Relaxed structures: Pmc21 InGaN2(110) [wurtzite (10-10)] on C2/m HgCdO2(100)

2 cells of InGaN2(110) on 3 of HgCdO2(100), with [1-10] along [001]; the film is strained by −4.0% and −4.7% in the plane and +3.8% along its normal. The learned potential PET-MAD placed the film on the substrate, for up to three pairs of terminations. DFT then relaxed up to 6 Å on each side of the interface, with the rest of the substrate held and the rest of the film rigid, and the same atoms of each slab alone.

The interface (24 Cd, 32 Ga, 24 Hg, 32 In, 64 N and 48 O atoms), relaxed in r2SCAN+rVV10:
224
Lattice="0 6.4658 0 -10.3898 0 0 0 0 60.48" pbc="T T F"
O -8.657 3.6 7.462
O -5.194 3.6 7.462
O -1.731 3.6 7.462
Hg -8.657 5.488 7.986
Hg -5.194 5.488 7.986
Hg -1.73 5.488 7.986
Cd -6.927 2.368 8.094
Cd -3.464 2.368 8.094
Cd 0 2.368 8.094
O -8.659 0.922 8.537
O -5.196 0.922 8.537
O -1.732 0.922 8.537
O -6.926 2.713 10.339
O -3.463 2.713 10.339
O 0.001 2.713 10.339
Cd -8.659 1.331 10.873
Cd -5.196 1.331 10.873
Cd -1.732 1.331 10.873
Hg -6.926 4.574 10.951
Hg -3.463 4.574 10.951
Hg 0 4.574 10.951
O -6.928 6.443 11.544
O -3.465 6.443 11.544
O -0.002 6.443 11.544
O -8.658 1.889 13.113
O -5.195 1.889 13.113
O -1.732 1.889 13.113
Cd -6.926 0.526 13.799
Cd -3.463 0.526 13.799
Cd 0 0.526 13.799
Hg -8.658 3.759 13.799
Hg -5.195 3.759 13.799
Hg -1.732 3.759 13.799
O -8.658 5.628 14.485
O -5.195 5.628 14.485
O -1.732 5.628 14.485
O -6.926 1.137 16.027
O -3.463 1.137 16.027
O 0 1.137 16.027
Hg -6.926 3.007 16.713
Hg -3.463 3.007 16.713
Hg 0 3.007 16.713
Cd -8.658 6.24 16.713
Cd -5.195 6.24 16.713
Cd -1.732 6.24 16.713
O -6.926 4.877 17.398
O -3.463 4.877 17.398
O 0 4.877 17.398
O -8.658 0.385 18.941
O -5.195 0.385 18.941
O -1.732 0.385 18.941
Hg -8.658 2.255 19.627
Hg -5.195 2.255 19.627
Hg -1.732 2.255 19.627
Cd -6.926 5.488 19.627
Cd -3.463 5.488 19.627
Cd 0 5.488 19.627
O -8.658 4.125 20.312
O -5.195 4.125 20.312
O -1.732 4.125 20.312
O -6.926 6.099 21.855
O -3.463 6.099 21.855
O 0 6.099 21.855
Hg -6.926 1.503 22.541
Hg -3.463 1.503 22.541
Hg 0 1.503 22.541
Cd -8.658 4.736 22.541
Cd -5.195 4.736 22.541
Cd -1.732 4.736 22.541
O -6.926 3.373 23.226
O -3.463 3.373 23.226
O 0 3.373 23.226
O -5.249 5.21 24.787
O -1.66 5.242 24.836
O -8.686 5.411 24.847
Hg -5.271 0.643 25.272
Cd -6.982 3.936 25.409
Cd -3.421 3.927 25.432
Hg -8.657 0.842 25.518
Cd -10.384 3.905 25.455
Hg -1.646 0.615 25.556
O -5.186 2.555 25.771
O -8.699 2.765 26.178
O -1.68 2.458 26.251
O -7.191 0.985 27.443
O -3.497 4.191 27.62
Cd -4.969 2.284 27.909
Hg -6.748 5.67 28.209
Cd -1.905 2.805 28.446
O -10.228 3.855 28.502
Hg -10.08 5.856 28.525
Cd -8.346 2.522 28.577
O -6.345 3.743 28.689
Hg -3.027 5.694 28.955
O -4.883 0.689 29.278
O -0.032 1.246 29.278
N -7.525 0.013 30.743
N -2.361 3.459 30.655
N -2.384 0.058 30.797
In -5.949 3.471 30.767
In -0.172 3.461 30.754
Ga -5.66 0.274 30.934
N -8.093 3.388 30.851
Ga -0.545 0.4 31.039
N -4.938 5.096 31.667
N -10.173 5.285 31.727
In -3.095 1.822 31.774
Ga -3.012 4.957 31.763
Ga -8.269 5.08 31.782
In -8.251 1.595 31.941
N -5.218 1.848 31.998
N -10.373 1.831 32.114
In -5.649 4.998 33.701
N -2.602 5.037 33.687
In -0.462 5.009 33.729
N -7.794 5.058 33.715
N -2.431 1.633 33.825
N -7.571 1.627 33.932
Ga -5.679 1.77 33.902
Ga -0.529 1.771 33.938
Ga -8.287 0.124 34.828
Ga -3.096 0.132 34.786
N -10.195 0.228 34.788
N -4.994 0.216 34.765
In -8.265 3.345 34.895
In -3.069 3.331 34.894
N -5.201 3.327 34.966
N -0.017 3.331 34.974
N -7.816 0.146 36.721
N -2.621 0.146 36.721
In -5.68 0.094 36.762
In -0.485 0.094 36.762
N -7.592 3.211 36.89
N -2.397 3.211 36.89
Ga -5.692 3.3 36.861
Ga -0.497 3.3 36.861
Ga -8.289 1.701 37.816
Ga -3.095 1.701 37.816
N -10.19 1.791 37.787
N -4.995 1.791 37.787
In -8.279 4.907 37.916
In -3.084 4.907 37.916
N -5.219 4.854 37.956
N -0.024 4.854 37.956
N -7.816 1.737 39.733
N -2.621 1.737 39.733
In -5.68 1.685 39.775
In -0.485 1.685 39.775
N -7.592 4.802 39.903
N -2.397 4.802 39.903
Ga -5.692 4.891 39.873
Ga -0.497 4.891 39.873
Ga -8.289 3.292 40.828
Ga -3.095 3.292 40.828
N -10.19 3.382 40.799
N -4.995 3.382 40.799
In -8.279 0.032 40.928
In -3.084 0.032 40.928
N -5.219 6.445 40.968
N -0.024 6.445 40.968
N -7.816 3.328 42.745
N -2.621 3.328 42.745
In -5.68 3.276 42.787
In -0.485 3.276 42.787
Ga -5.692 0.016 42.885
Ga -0.497 0.016 42.885
N -7.592 6.393 42.915
N -2.397 6.393 42.915
Ga -8.289 4.883 43.84
Ga -3.095 4.883 43.84
N -10.19 4.973 43.812
N -4.995 4.973 43.812
In -8.279 1.623 43.941
In -3.084 1.623 43.941
N -5.219 1.57 43.98
N -0.024 1.57 43.98
N -7.816 4.919 45.757
In -5.68 4.867 45.799
N -2.621 4.919 45.757
In -0.485 4.867 45.799
N -7.592 1.518 45.927
N -2.397 1.518 45.927
Ga -5.692 1.607 45.897
Ga -0.497 1.607 45.897
N -10.19 0.098 46.824
N -4.995 0.098 46.824
Ga -8.289 0.008 46.852
Ga -3.095 0.008 46.852
In -8.279 3.214 46.953
N -5.219 3.161 46.993
In -3.084 3.214 46.953
N -0.024 3.161 46.993
N -7.796 0.029 48.746
N -2.601 0.029 48.746
In -5.662 6.438 48.824
In -0.467 6.438 48.824
N -7.592 3.104 48.944
N -2.397 3.104 48.944
Ga -5.685 3.184 48.913
Ga -0.49 3.184 48.913
Ga -8.307 1.569 49.798
Ga -3.112 1.569 49.798
N -10.198 1.676 49.847
N -5.003 1.676 49.847
In -8.277 4.815 49.937
In -3.082 4.815 49.937
N -5.216 4.725 50.006
N -0.021 4.725 50.006
N -7.78 1.555 51.72
N -2.585 1.555 51.72
In -5.665 1.569 51.895
In -0.47 1.569 51.895
N -7.563 4.683 51.978
Ga -5.652 4.74 51.993
N -2.369 4.683 51.978
Ga -0.457 4.74 51.993
Ga -8.439 3.133 52.5
Ga -3.244 3.133 52.5
N -10.186 3.245 52.934
N -4.991 3.245 52.934
In -8.395 6.356 52.908
In -3.2 6.356 52.908
N -5.258 6.306 52.992
N -0.063 6.306 52.992

The strained slab of Pmc21 InGaN2(110) [wurtzite (10-10)] alone (32 Ga, 32 In and 64 N atoms), relaxed in r2SCAN+rVV10:
128
Lattice="0 6.4658 0 -10.3898 0 0 0 0 35.84" pbc="T T F"
N -7.598 0.08 6.842
N -2.403 0.08 6.842
In -5.799 3.43 6.846
In -0.603 3.431 6.846
N -7.859 3.482 6.789
N -2.662 3.482 6.789
Ga -5.849 0.19 7.278
Ga -0.655 0.19 7.278
N -10.168 5.1 7.797
Ga -8.258 5.05 7.773
N -4.973 5.099 7.796
Ga -3.063 5.05 7.772
In -8.274 1.753 7.881
In -3.079 1.754 7.88
N -10.389 1.777 8.058
N -5.194 1.777 8.057
In -5.683 4.973 9.832
In -0.488 4.973 9.832
N -7.815 5.061 9.768
N -2.62 5.061 9.768
N -7.61 1.645 9.931
N -2.416 1.645 9.931
Ga -5.719 1.756 9.976
Ga -0.524 1.756 9.976
N -10.199 0.218 10.83
N -5.005 0.218 10.83
Ga -8.291 0.136 10.859
Ga -3.096 0.136 10.859
In -8.265 3.348 10.954
N -5.205 3.295 11.032
In -3.07 3.348 10.954
N -0.01 3.295 11.032
In -5.688 0.103 12.825
In -0.493 0.103 12.825
N -7.823 0.155 12.784
N -2.629 0.155 12.784
Ga -5.7 3.309 12.924
Ga -0.505 3.309 12.924
N -7.6 3.22 12.953
N -2.405 3.22 12.953
Ga -8.297 1.71 13.879
Ga -3.102 1.71 13.879
N -10.197 1.8 13.85
N -5.002 1.8 13.85
In -8.286 4.916 13.979
N -5.226 4.863 14.019
In -3.091 4.916 13.979
N -0.031 4.863 14.019
N -7.823 1.746 15.796
In -5.688 1.694 15.838
N -2.629 1.746 15.796
In -0.493 1.694 15.838
Ga -5.7 4.9 15.936
Ga -0.505 4.9 15.936
N -7.6 4.811 15.966
N -2.405 4.811 15.966
Ga -8.297 3.301 16.891
Ga -3.102 3.301 16.891
N -10.197 3.39 16.862
N -5.002 3.39 16.862
In -8.286 0.041 16.991
In -3.091 0.041 16.991
N -5.226 6.454 17.032
N -0.031 6.454 17.032
N -7.823 3.337 18.808
In -5.688 3.285 18.85
N -2.629 3.337 18.808
In -0.493 3.285 18.85
Ga -5.7 0.025 18.948
Ga -0.505 0.025 18.948
N -7.6 6.402 18.978
N -2.405 6.402 18.978
Ga -8.297 4.892 19.903
Ga -3.102 4.892 19.903
N -10.197 4.981 19.875
N -5.002 4.981 19.875
In -8.286 1.632 20.004
N -5.226 1.579 20.044
In -3.091 1.632 20.004
N -0.031 1.579 20.044
N -7.823 4.928 21.82
N -2.629 4.928 21.82
In -5.688 4.876 21.862
In -0.493 4.876 21.862
N -7.6 1.527 21.99
N -2.405 1.527 21.99
Ga -5.7 1.616 21.96
Ga -0.505 1.616 21.96
Ga -8.297 0.017 22.915
Ga -3.102 0.017 22.915
N -10.197 0.107 22.887
N -5.002 0.107 22.887
In -8.286 3.223 23.016
In -3.091 3.223 23.016
N -5.226 3.17 23.056
N -0.031 3.17 23.056
N -7.804 0.038 24.809
N -2.609 0.038 24.809
In -5.669 6.447 24.887
In -0.474 6.447 24.887
N -7.6 3.113 25.007
N -2.405 3.113 25.007
Ga -5.692 3.193 24.976
Ga -0.497 3.193 24.976
Ga -8.315 1.578 25.861
Ga -3.12 1.578 25.861
N -10.206 1.685 25.91
N -5.011 1.685 25.91
In -8.284 4.824 26
In -3.089 4.824 26
N -5.224 4.734 26.069
N -0.029 4.734 26.069
N -7.787 1.564 27.783
N -2.592 1.564 27.783
In -5.672 1.578 27.958
In -0.477 1.578 27.958
N -7.571 4.692 28.041
N -2.376 4.692 28.041
Ga -5.66 4.749 28.056
Ga -0.465 4.749 28.056
Ga -8.447 3.142 28.563
Ga -3.252 3.142 28.563
N -10.194 3.254 28.997
N -4.999 3.254 28.997
In -8.403 6.365 28.971
In -3.208 6.365 28.971
N -5.265 6.315 29.055
N -0.07 6.315 29.055
